Relaxed structures from a DFT study of these cases:
- an O vacancy with added 2 F near the interface of amorphous Al2O3 on amorphous InGaZnO4
- an O vacancy near the interface of amorphous Al2O3 on amorphous InGaZnO4

They can include metastable forms and reference structures, such as a clean host or a free molecule. Learned potentials proposed many of the starting structures, and made any amorphous part.

A periodic cell (Al52F2Ga20In20O157Zn20), relaxed in r2SCAN:
271
Lattice="11 0 0 0 11 0 0 0 25.6374" pbc="T T T"
O 7.588 9.466 0.238
O 0.294 9.908 0.248
Ga 8.302 3.728 0.316
In 2.583 3.937 0.493
Zn 6.935 0.232 0.676
Zn 3.584 0.525 0.696
O 5.719 7.169 0.656
Ga 5.707 5.285 1.075
O 8.983 5.307 1.077
In 3.597 7.503 1.088
O 1.407 7.706 1.135
In 9.427 9.084 1.074
O 5.879 3.215 1.175
In 10.961 6.132 1.165
O 3.852 5.372 1.318
O 3.104 2.195 1.637
O 9.082 2.645 1.62
Zn 10.984 2.882 1.647
O 3.363 9.791 1.598
O 0.414 0.962 1.758
Zn 1.488 9.63 1.845
O 0.935 4.459 2.172
O 5.813 0.275 2.328
O 9.661 7.516 2.536
O 8.822 10.565 2.521
Ga 5.818 2.097 2.572
O 6.418 5.549 2.861
Zn 8.46 5.784 2.933
Ga 10.395 0.294 3.125
O 4.34 7.694 3.094
Ga 2.868 2.015 3.433
Zn 8.867 2.847 3.529
O 0.421 9.708 3.494
In 4.311 9.877 3.486
O 1.089 6.709 3.694
O 7.171 2.054 3.831
O 4.619 2.675 3.885
Zn 5.012 4.69 3.97
Ga 1.352 4.865 3.957
Ga 10.758 7.954 3.968
O 2.931 0.351 4.157
O 9.352 4.54 4.245
In 7.44 10.917 4.204
O 1.647 2.994 4.346
Zn 2.91 7.111 4.276
In 6.076 7.33 4.299
O 10.105 1.444 4.529
O 3.222 5.177 4.545
O 6.066 9.4 4.466
O 7.959 6.917 5.03
Zn 1.621 10.166 5.021
O 2.992 8.828 5.125
Ga 5.74 2.413 5.503
O 6.193 4.222 5.521
Zn 0.119 2.917 5.631
O 8.793 10.088 5.604
O 10.693 8.113 5.763
O 0.845 4.889 5.872
O 6.654 0.922 6
In 8.288 4.999 5.955
O 5.067 6.812 6.106
In 2.792 4.038 6.345
O 4.142 2.326 6.553
In 9.805 0.532 6.655
Zn 0.313 6.518 6.727
In 8.722 8.24 6.661
O 0.873 10.741 6.72
In 3.912 8.287 6.935
Zn 2.75 0.913 7.04
O 9.714 2.641 7.037
O 1.495 2.523 7.148
O 4.188 10.391 7.292
Zn 5.645 5.388 7.358
O 9.432 6.268 7.375
O 1.784 7.647 7.593
In 6.402 10.826 7.715
O 7.418 4.457 7.79
O 7.021 8.802 7.804
Ga 0.827 9.25 7.846
O 3.98 4.514 8.005
O 8.449 0.424 8.322
In 8.061 2.583 8.498
Ga 4.375 2.721 8.517
O 10.127 8.941 8.496
O 6.045 1.908 8.619
In 0.246 3.103 8.744
Zn 8.511 5.569 9.007
O 3.31 1.176 9.055
O 4.187 8.327 9.052
Ga 3.863 10.224 9.181
O 5.915 6.114 9.258
O 1.944 9.768 9.305
O 10.933 1.135 9.407
O 9.453 3.883 9.603
Zn 2.232 7.614 9.575
In 6.29 8.155 9.658
O 5.652 10.42 9.851
Zn 1.631 0.558 9.996
O 1.637 3.964 10.006
Ga 9.963 7.967 10.091
O 8.3 7.106 10.214
In 9.366 0.19 10.327
Ga 4.667 5.296 10.305
O 4.489 3.432 10.364
O 0.466 6.995 10.414
Zn 6.03 1.367 10.521
O 7.962 1.73 10.613
O 3.163 6.395 10.747
Ga 2.824 3.067 11.164
O 9.713 9.401 11.29
O 2.179 1.417 11.609
In 9.177 3.08 11.623
In 1.17 5.401 11.636
O 3.327 9.329 11.795
O 5.865 8.451 11.927
O 5.385 5.917 12.004
Zn 7.466 6.369 11.955
Ga 4.179 7.5 11.956
O 5.159 1.222 12.185
Zn 4.968 10.316 12.231
O 10.963 3.72 12.279
O 10.114 1.064 12.431
O 8.081 4.639 12.399
O 2.757 4.231 12.569
Ga 0.932 1.256 12.908
Ga 9.735 8.987 13.109
O 8.245 7.814 13.21
Ga 2.232 9.103 13.291
Zn 4.307 4.902 13.408
O 3.195 7.339 13.483
O 0.464 8.316 13.454
Ga 5.877 2.038 13.619
O 7.742 2.182 13.704
O 0.474 5.675 13.675
Ga 6.619 8.436 13.787
O 1.458 10.756 13.845
O 5.833 3.834 13.973
Al 7.69 4.078 14.024
O 6.062 10.166 14.01
Al 0.023 4.027 14.081
O 0.761 2.39 14.314
O 9.382 10.1 14.537
In 9.442 1.237 14.562
Al 0.527 7.042 14.716
O 9.369 3.751 14.803
O 7.404 5.593 14.996
O 3.036 9.239 15.085
O 5.013 1.462 15.201
O 5.609 7.6 15.187
O 4.065 5.665 15.338
Al 3.585 7.498 15.3
Al 5.742 10.914 15.546
Al 1.828 10.426 15.608
O 1.914 6.775 15.735
O 10.097 7.342 15.678
O 2.962 3.382 15.794
Al 5.777 5.657 15.813
F 7.284 0.627 15.995
O 0.596 4.235 16
Al 1.317 2.477 16.067
Al 2.379 5.043 16.051
Al 8.545 6.522 16.05
Al 9.631 9.167 16.096
O 7.998 8.267 16.192
O 2.173 0.968 16.298
O 10.444 1.838 16.429
Al 4.495 2.752 16.362
O 0.388 9.667 16.377
Al 9.752 3.53 16.657
O 5.72 4.041 16.733
O 5.406 9.758 16.787
Al 6.385 8.207 16.894
O 8.851 5.094 17.136
F 8.875 10.472 17.109
O 8.071 2.691 17.225
O 6.596 6.385 17.322
O 3.929 7.647 17.284
Al 7.258 4.195 17.609
O 2.67 10.156 17.728
Al 7.995 0.993 17.753
O 2.473 5.186 17.825
O 4.284 1.874 17.869
Al 4.108 9.284 17.889
Al 2.588 1.025 18.144
O 1.491 2.568 18.056
Al 0.926 9.573 18.097
Al 2.706 6.846 18.325
O 10.297 3.517 18.483
O 6.52 0.463 18.603
O 1.367 7.928 18.552
Al 1.135 4.296 18.662
O 6.687 8.477 18.667
O 10.235 9.092 18.729
Al 10.864 1.814 18.772
O 0.831 0.214 18.872
O 0.099 5.735 18.907
O 9.291 0.954 18.99
Al 7.169 6.766 19.091
Al 9.43 5.037 19.21
O 7.447 4.701 19.296
O 8.911 6.814 19.276
Al 10.687 7.43 19.302
Al 5.141 1.475 19.419
O 4.53 9.323 19.646
Al 9.49 10.345 19.718
Al 6.384 9.935 19.768
O 3.348 0.883 19.868
O 3.453 6.715 19.929
O 1.89 4.234 20.346
O 5.942 6.364 20.321
O 5.985 2.776 20.423
O 0.48 1.927 20.51
O 7.987 10.097 20.504
Al 4.838 7.741 20.741
Al 0.967 0.193 20.771
O 5.579 0.33 20.845
Al 6.151 4.602 20.768
O 9.757 4.7 20.945
O 2.062 9.755 20.873
Al 3.758 10.476 20.941
O 0.096 7.454 21.032
Al 2.956 5.47 21.064
O 10.421 10.415 21.166
Al 1.34 3.01 21.514
O 6.188 8.742 21.466
O 4.385 4.56 21.628
Al 6.601 1.637 21.798
Al 0.054 5.766 21.83
Al 1.66 8.159 21.791
O 3.606 8.205 22.013
Al 7.589 9.575 22.137
O 8.266 2.324 22.249
O 1.829 6.263 22.164
O 7.184 4.84 22.287
Al 8.863 4.17 22.389
O 2.718 2.449 22.524
O 1.023 0.458 22.585
O 0.45 3.982 22.648
O 3.885 10.921 22.755
Al 4.168 3.368 22.922
Al 10.609 10.236 22.926
O 6.988 0.079 22.989
O 9.055 9.06 23.019
O 5.628 2.389 23.115
O 9.787 5.918 23.11
Al 2.498 0.845 23.336
O 0.769 8.841 23.295
O 5.029 6.411 23.606
Al 4.157 7.886 23.637
Al 6.587 5.741 23.704
Al 5.364 10.807 23.739
Al 9.287 7.445 23.782
Al 8.713 1.709 23.871
O 10.003 0.522 24.218
O 9.32 3.521 24.202
O 7.585 7.144 24.2
Al 0.1 3.935 24.341
O 5.376 9.103 24.253
O 4.083 3.471 24.689
O 2.846 8.037 24.774
O 2.173 0.533 24.997
Al 5.733 2.637 25.016
Al 1.061 8.381 25.026
O 6.705 4.584 25.086
O 5.208 0.8 25.217
O 7.512 1.933 25.18
O 1.009 5.147 25.213
O 10.275 7.657 25.246
Al 6.576 8.208 25.209
O 0.594 2.575 25.353
Al 0.461 0.742 25.523

A periodic cell (Al52F2Ga20In20O157Zn20, charge +1, net moment 1 μB), relaxed in r2SCAN:
271
Lattice="11 0 0 0 11 0 0 0 25.6374" pbc="T T T"
O 7.586 9.463 0.23
O 0.302 9.904 0.244
Ga 8.318 3.74 0.316
In 2.595 3.936 0.492
Zn 6.982 0.241 0.701
Zn 3.592 0.529 0.709
O 5.721 7.166 0.664
Ga 5.711 5.281 1.073
O 8.987 5.317 1.097
In 3.599 7.498 1.09
In 9.428 9.082 1.051
O 5.875 3.219 1.174
In 10.965 6.136 1.189
O 1.411 7.708 1.153
O 3.858 5.367 1.333
O 9.105 2.652 1.61
Zn 0.007 2.888 1.64
O 3.356 9.805 1.618
O 0.431 0.965 1.748
O 3.107 2.199 1.655
Zn 1.478 9.635 1.851
O 0.942 4.464 2.194
O 5.83 0.283 2.361
O 8.789 10.612 2.443
O 9.636 7.544 2.545
Ga 5.798 2.117 2.575
O 6.406 5.55 2.867
Zn 8.451 5.812 2.945
Ga 10.362 0.31 3.075
O 4.304 7.693 3.099
Ga 2.844 2.03 3.447
Zn 8.855 2.89 3.502
O 0.388 9.731 3.494
In 4.272 9.879 3.51
O 1.031 6.718 3.718
O 7.164 2.102 3.821
O 4.597 2.695 3.889
Zn 4.976 4.705 3.952
Ga 1.331 4.877 3.979
Ga 10.719 7.99 3.983
In 7.368 10.924 4.114
O 2.917 0.374 4.191
O 9.361 4.558 4.261
Zn 2.857 7.125 4.253
In 6.037 7.321 4.288
O 1.642 3.012 4.387
O 10.11 1.477 4.478
O 6.024 9.388 4.485
O 3.2 5.201 4.566
O 7.929 6.904 5.008
Zn 1.587 10.2 5.023
O 2.934 8.835 5.119
Ga 5.714 2.441 5.491
O 6.161 4.252 5.528
O 8.757 10.065 5.46
Zn 0.12 2.971 5.66
O 10.648 8.147 5.79
O 6.583 0.91 5.928
O 0.843 4.921 5.907
In 8.275 4.997 5.957
O 5.053 6.833 6.12
In 2.791 4.074 6.38
In 9.758 0.56 6.451
O 4.135 2.359 6.58
In 8.648 8.246 6.583
Zn 0.269 6.543 6.738
O 0.814 10.773 6.717
In 3.855 8.288 6.918
O 9.718 2.651 7.021
Zn 2.727 0.952 7.051
O 1.495 2.561 7.198
Zn 5.64 5.391 7.34
O 4.131 10.402 7.27
O 9.388 6.311 7.397
O 1.721 7.69 7.611
In 6.334 10.819 7.631
O 7.416 4.433 7.786
O 7.031 8.823 7.798
Ga 0.789 9.304 7.865
O 8.421 0.421 8.103
O 3.981 4.533 8.057
In 8.062 2.55 8.469
Ga 4.388 2.719 8.539
O 6.051 1.885 8.621
O 10.107 9.068 8.64
In 0.217 3.078 8.783
Zn 8.489 5.537 9.021
O 4.164 8.33 9.03
O 3.307 1.181 9.081
O 5.939 6.126 9.238
Ga 3.844 10.236 9.162
O 1.933 9.793 9.317
O 10.926 1.155 9.539
Zn 2.24 7.656 9.575
In 6.28 8.163 9.642
O 9.397 3.808 9.653
O 5.653 10.386 9.787
In 9.359 10.915 9.935
Zn 1.632 0.56 10.069
O 1.579 3.907 10.122
O 8.312 7.082 10.23
Ga 9.974 7.924 10.156
Ga 4.68 5.295 10.264
O 4.502 3.436 10.375
O 0.495 6.979 10.419
Zn 6.087 1.245 10.502
O 8.032 1.468 10.538
O 3.183 6.404 10.731
Ga 2.87 3.038 11.2
O 9.737 9.401 11.312
In 9.089 2.854 11.643
In 1.294 5.454 11.644
O 2.224 1.398 11.676
O 3.318 9.32 11.817
O 5.865 8.47 11.914
O 5.418 5.913 11.974
Zn 7.493 6.315 11.951
Ga 4.206 7.502 11.95
O 5.183 1.212 12.161
O 10.82 3.812 12.342
Zn 4.941 10.315 12.28
O 8.161 4.582 12.38
O 10.212 1.208 12.613
O 2.793 4.24 12.58
Ga 1.034 1.223 13.032
Ga 9.736 8.967 13.113
O 8.251 7.785 13.196
Ga 2.241 9.072 13.322
Zn 4.352 4.922 13.406
O 0.474 8.284 13.448
O 3.221 7.294 13.471
Ga 5.885 2.038 13.6
O 7.761 2.164 13.645
O 0.451 5.646 13.638
Ga 6.633 8.424 13.772
O 5.875 3.836 13.947
O 1.481 10.711 13.925
Al 7.732 4.068 14.02
O 6.074 10.155 14.008
Al 0.051 4.026 14.196
O 0.986 2.519 14.285
O 9.394 10.064 14.545
In 9.403 1.192 14.614
Al 0.526 7.018 14.711
O 9.386 3.717 14.83
O 7.441 5.582 14.986
O 3.077 9.199 15.087
O 5.047 1.461 15.193
O 5.64 7.589 15.182
Al 3.624 7.47 15.298
O 4.11 5.65 15.351
Al 5.763 10.905 15.545
O 1.936 6.737 15.689
O 10.112 7.303 15.687
Al 1.891 10.381 15.689
Al 5.822 5.64 15.818
O 3.014 3.385 15.85
F 7.316 0.611 15.976
O 0.622 4.247 16.025
Al 1.379 2.479 16.077
Al 2.431 5.038 16.078
Al 8.552 6.502 16.086
Al 9.66 9.14 16.106
O 8.031 8.259 16.207
O 2.218 0.962 16.304
O 10.503 1.83 16.359
Al 4.539 2.733 16.384
O 0.413 9.632 16.397
Al 9.773 3.493 16.682
O 5.772 4.018 16.73
O 5.425 9.748 16.786
Al 6.416 8.205 16.895
O 8.867 5.055 17.147
F 8.914 10.474 17.098
O 8.11 2.644 17.231
O 6.641 6.382 17.311
O 3.944 7.626 17.287
Al 7.294 4.145 17.627
O 2.683 10.126 17.69
Al 8.024 0.957 17.78
O 2.495 5.187 17.844
O 4.322 1.848 17.879
Al 4.132 9.265 17.892
O 1.514 2.556 18.067
Al 0.936 9.551 18.122
Al 2.615 1.011 18.156
Al 2.736 6.839 18.356
O 10.318 3.484 18.494
O 6.547 0.435 18.611
O 1.385 7.908 18.567
Al 1.159 4.287 18.674
O 6.707 8.464 18.67
O 10.249 9.074 18.744
Al 10.904 1.798 18.821
O 0.872 0.199 18.884
O 0.109 5.712 18.907
O 9.333 0.928 18.999
Al 7.187 6.752 19.094
Al 9.446 5.014 19.225
O 7.468 4.672 19.304
O 8.928 6.792 19.275
Al 10.702 7.407 19.313
Al 5.166 1.448 19.435
O 4.545 9.302 19.648
Al 9.511 10.322 19.742
Al 6.404 9.909 19.785
O 3.373 0.852 19.869
O 3.477 6.701 19.952
O 5.962 6.344 20.318
O 6.004 2.753 20.433
O 1.908 4.224 20.358
O 0.511 1.908 20.537
O 8.006 10.087 20.521
Al 0.995 0.171 20.794
Al 6.166 4.581 20.776
Al 4.86 7.721 20.756
O 5.599 0.305 20.854
O 2.081 9.734 20.877
O 9.777 4.681 20.956
O 0.113 7.432 21.038
Al 3.78 10.447 20.958
Al 2.976 5.456 21.084
O 10.447 10.398 21.18
Al 1.364 3.004 21.533
O 6.212 8.724 21.465
O 4.405 4.543 21.635
Al 6.619 1.617 21.813
Al 0.074 5.751 21.846
Al 1.675 8.144 21.802
O 3.627 8.206 22.019
O 1.851 6.255 22.179
Al 7.603 9.563 22.155
O 8.281 2.313 22.261
O 7.197 4.829 22.292
Al 8.873 4.16 22.398
O 2.739 2.434 22.532
O 1.047 0.435 22.603
O 0.479 3.982 22.661
O 3.906 10.912 22.767
Al 4.187 3.354 22.931
Al 10.626 10.222 22.942
O 7 0.066 23.003
O 9.072 9.051 23.032
O 5.643 2.372 23.128
O 9.801 5.905 23.12
Al 2.521 0.834 23.348
O 0.781 8.823 23.302
O 5.039 6.402 23.606
Al 4.165 7.877 23.646
Al 6.598 5.735 23.706
Al 9.298 7.433 23.788
Al 5.379 10.8 23.763
Al 8.729 1.706 23.884
O 10.019 0.519 24.225
O 9.335 3.518 24.21
O 7.595 7.138 24.203
O 5.381 9.092 24.258
Al 0.113 3.943 24.35
O 4.097 3.466 24.696
O 2.854 8.026 24.784
O 2.191 0.53 25.008
Al 5.746 2.624 25.025
Al 1.07 8.371 25.035
O 6.722 4.585 25.092
O 5.226 0.792 25.242
O 7.527 1.932 25.192
O 1.014 5.153 25.234
Al 6.58 8.199 25.212
O 10.286 7.646 25.254
O 0.619 2.578 25.351
Al 0.477 0.742 25.517

A periodic cell (Al52F2Ga20In20O157Zn20), relaxed in HSE06:
271
Lattice="11 0 0 0 11 0 0 0 25.6374" pbc="T T T"
O 7.597 9.443 0.246
O 0.28 9.89 0.248
Ga 8.312 3.719 0.313
In 2.607 3.936 0.496
O 5.717 7.171 0.641
Zn 6.902 0.2 0.652
Zn 3.591 0.52 0.696
Ga 5.711 5.291 1.073
O 9.008 5.296 1.062
In 10.975 6.114 1.148
In 3.604 7.506 1.08
O 1.412 7.688 1.122
In 9.426 9.06 1.082
O 5.883 3.208 1.179
O 3.859 5.381 1.299
O 3.091 2.198 1.639
O 9.086 2.66 1.633
Zn 10.994 2.869 1.631
O 3.359 9.775 1.592
O 0.403 0.942 1.75
Zn 1.485 9.62 1.832
O 0.933 4.455 2.183
O 5.763 0.276 2.277
O 9.685 7.497 2.53
Ga 5.829 2.078 2.566
O 8.84 10.519 2.558
O 6.419 5.563 2.858
Zn 8.467 5.758 2.91
Ga 10.406 0.276 3.129
O 4.357 7.697 3.085
Ga 2.888 2.006 3.436
Zn 8.863 2.819 3.546
O 0.44 9.696 3.497
In 4.323 9.877 3.46
O 1.122 6.703 3.7
O 7.176 1.989 3.823
O 4.639 2.656 3.884
Zn 5.04 4.67 3.981
Ga 1.386 4.859 3.956
Ga 10.785 7.939 3.955
O 2.944 0.334 4.135
In 7.474 10.896 4.239
O 9.302 4.529 4.256
Zn 2.941 7.104 4.275
In 6.078 7.344 4.305
O 1.678 2.989 4.355
O 6.082 9.409 4.414
O 10.124 1.43 4.532
O 3.247 5.164 4.552
Zn 1.645 10.148 5.023
O 7.938 6.935 5.061
O 3.022 8.819 5.131
Ga 5.747 2.389 5.51
O 6.211 4.192 5.521
Zn 0.141 2.91 5.644
O 10.688 8.095 5.744
O 8.8 10.09 5.654
O 0.868 4.881 5.862
O 6.673 0.913 6.023
In 8.266 5.025 5.952
O 5.086 6.826 6.115
In 2.806 4.015 6.337
O 4.158 2.31 6.558
In 9.83 0.519 6.679
Zn 0.328 6.516 6.713
In 8.742 8.231 6.672
O 0.889 10.725 6.728
In 3.921 8.289 6.939
Zn 2.773 0.914 7.063
O 9.753 2.602 7.067
O 1.513 2.526 7.166
O 4.221 10.384 7.289
Zn 5.646 5.392 7.381
O 9.443 6.267 7.365
O 1.799 7.654 7.602
In 6.447 10.824 7.736
O 7.44 4.457 7.788
O 7.067 8.809 7.837
Ga 0.855 9.255 7.876
O 3.99 4.493 7.977
O 8.483 0.433 8.352
In 8.085 2.585 8.504
Ga 4.402 2.724 8.526
O 10.163 8.931 8.517
O 6.076 1.921 8.643
In 0.267 3.072 8.766
Zn 8.55 5.564 9.001
O 4.215 8.33 9.043
O 3.343 1.173 9.063
Ga 3.901 10.225 9.163
O 5.921 6.113 9.284
O 1.988 9.771 9.315
O 10.976 1.124 9.465
O 9.47 3.864 9.605
Zn 2.254 7.609 9.584
In 6.3 8.148 9.661
O 5.68 10.416 9.839
Zn 1.682 0.546 10.04
O 1.623 3.969 10.027
Ga 9.98 7.974 10.115
O 8.327 7.096 10.225
In 9.396 0.199 10.353
O 4.482 3.452 10.363
Ga 4.693 5.307 10.359
Zn 6.075 1.341 10.535
O 0.483 7.004 10.451
O 8.005 1.727 10.64
O 3.195 6.417 10.767
Ga 2.824 3.089 11.17
O 9.719 9.41 11.313
O 2.197 1.44 11.642
In 9.195 3.096 11.634
In 1.175 5.41 11.661
O 3.329 9.332 11.85
O 5.866 8.459 11.94
O 5.402 5.929 12.039
Zn 7.494 6.364 11.973
Ga 4.187 7.513 11.989
O 5.212 1.217 12.206
O 10.955 3.758 12.299
Zn 4.961 10.323 12.282
O 8.076 4.621 12.417
O 10.146 1.086 12.483
O 2.776 4.263 12.559
Ga 0.966 1.261 12.954
Ga 9.74 8.98 13.134
O 8.242 7.823 13.223
Ga 2.236 9.096 13.338
Zn 4.317 4.907 13.437
O 3.213 7.34 13.519
O 0.467 8.315 13.489
Ga 5.893 2.038 13.653
O 0.507 5.679 13.706
O 7.752 2.181 13.756
Ga 6.617 8.433 13.805
O 1.472 10.755 13.886
O 5.843 3.833 14
Al 7.704 4.073 14.049
O 6.059 10.157 14.046
Al 0.036 4.037 14.1
O 0.829 2.436 14.32
In 9.445 1.225 14.571
O 9.387 10.094 14.558
O 9.387 3.772 14.817
Al 0.536 7.04 14.751
O 7.413 5.585 15.023
O 3.034 9.228 15.121
O 5.021 1.458 15.226
O 5.621 7.592 15.208
Al 3.593 7.49 15.33
O 4.075 5.66 15.369
Al 1.834 10.419 15.65
Al 5.744 10.909 15.577
O 10.095 7.337 15.697
O 2.975 3.383 15.83
Al 5.788 5.643 15.835
O 1.923 6.769 15.768
F 7.279 0.618 16.032
O 0.606 4.235 16.037
Al 1.326 2.481 16.082
Al 2.386 5.039 16.081
Al 8.545 6.516 16.081
Al 9.633 9.16 16.114
O 8.004 8.259 16.222
O 2.174 0.968 16.322
O 10.447 1.837 16.394
Al 4.504 2.747 16.39
O 0.389 9.657 16.402
Al 9.766 3.523 16.664
O 5.733 4.031 16.757
O 5.408 9.748 16.81
Al 6.386 8.195 16.913
F 8.882 10.463 17.132
O 8.086 2.685 17.243
O 8.862 5.084 17.159
O 6.61 6.374 17.338
O 3.935 7.64 17.305
Al 7.273 4.187 17.624
O 2.668 10.149 17.735
Al 8.002 0.99 17.774
O 4.288 1.864 17.89
O 2.477 5.181 17.851
Al 4.108 9.277 17.903
O 1.49 2.558 18.076
Al 0.928 9.563 18.12
Al 2.591 1.02 18.161
Al 2.709 6.841 18.34
O 10.307 3.507 18.495
O 6.529 0.459 18.624
O 1.372 7.92 18.575
Al 1.134 4.29 18.671
O 6.676 8.459 18.686
Al 10.879 1.812 18.807
O 10.244 9.082 18.751
O 0.836 0.205 18.892
O 0.101 5.727 18.923
O 9.307 0.951 19
Al 7.173 6.751 19.106
Al 9.434 5.031 19.218
O 7.449 4.696 19.309
O 8.915 6.804 19.285
Al 10.69 7.42 19.319
Al 5.145 1.461 19.435
O 4.53 9.319 19.656
Al 9.501 10.342 19.725
Al 6.386 9.924 19.782
O 3.354 0.868 19.878
O 3.466 6.707 19.939
O 5.951 6.355 20.34
O 5.986 2.769 20.434
O 1.894 4.229 20.357
O 0.495 1.917 20.532
O 7.995 10.088 20.503
Al 4.847 7.735 20.745
Al 0.971 0.18 20.788
Al 6.155 4.593 20.783
O 5.584 0.324 20.858
O 2.062 9.744 20.884
Al 3.757 10.461 20.948
O 9.76 4.691 20.953
O 0.099 7.442 21.044
Al 2.963 5.464 21.07
O 10.422 10.413 21.177
Al 1.352 3.007 21.524
O 6.194 8.748 21.463
O 4.385 4.549 21.64
Al 6.608 1.636 21.802
Al 0.06 5.754 21.832
Al 1.662 8.148 21.797
O 3.613 8.202 22.013
Al 7.597 9.574 22.135
O 1.834 6.258 22.164
O 8.268 2.323 22.253
O 7.187 4.831 22.3
Al 8.868 4.17 22.398
O 2.719 2.439 22.54
O 1.025 0.441 22.597
O 0.458 3.978 22.651
O 3.883 10.915 22.754
Al 4.174 3.353 22.927
Al 10.61 10.224 22.933
O 7.001 0.077 22.987
O 9.056 9.049 23.018
O 5.631 2.377 23.119
O 9.791 5.909 23.11
Al 2.498 0.832 23.344
O 0.767 8.828 23.299
O 5.046 6.424 23.604
Al 4.165 7.892 23.637
Al 6.593 5.737 23.712
Al 5.37 10.812 23.718
Al 9.296 7.437 23.779
Al 8.712 1.702 23.869
O 9.996 0.51 24.213
O 9.325 3.512 24.201
O 7.596 7.137 24.197
O 5.389 9.11 24.243
Al 0.107 3.909 24.34
O 4.094 3.466 24.691
O 2.854 8.037 24.773
O 2.17 0.516 25.002
Al 5.741 2.63 25.02
Al 1.063 8.373 25.026
O 6.711 4.588 25.099
O 5.208 0.796 25.197
O 7.517 1.932 25.18
O 1.024 5.104 25.224
O 10.28 7.644 25.245
Al 6.58 8.2 25.195
O 0.581 2.547 25.345
Al 0.456 0.723 25.518
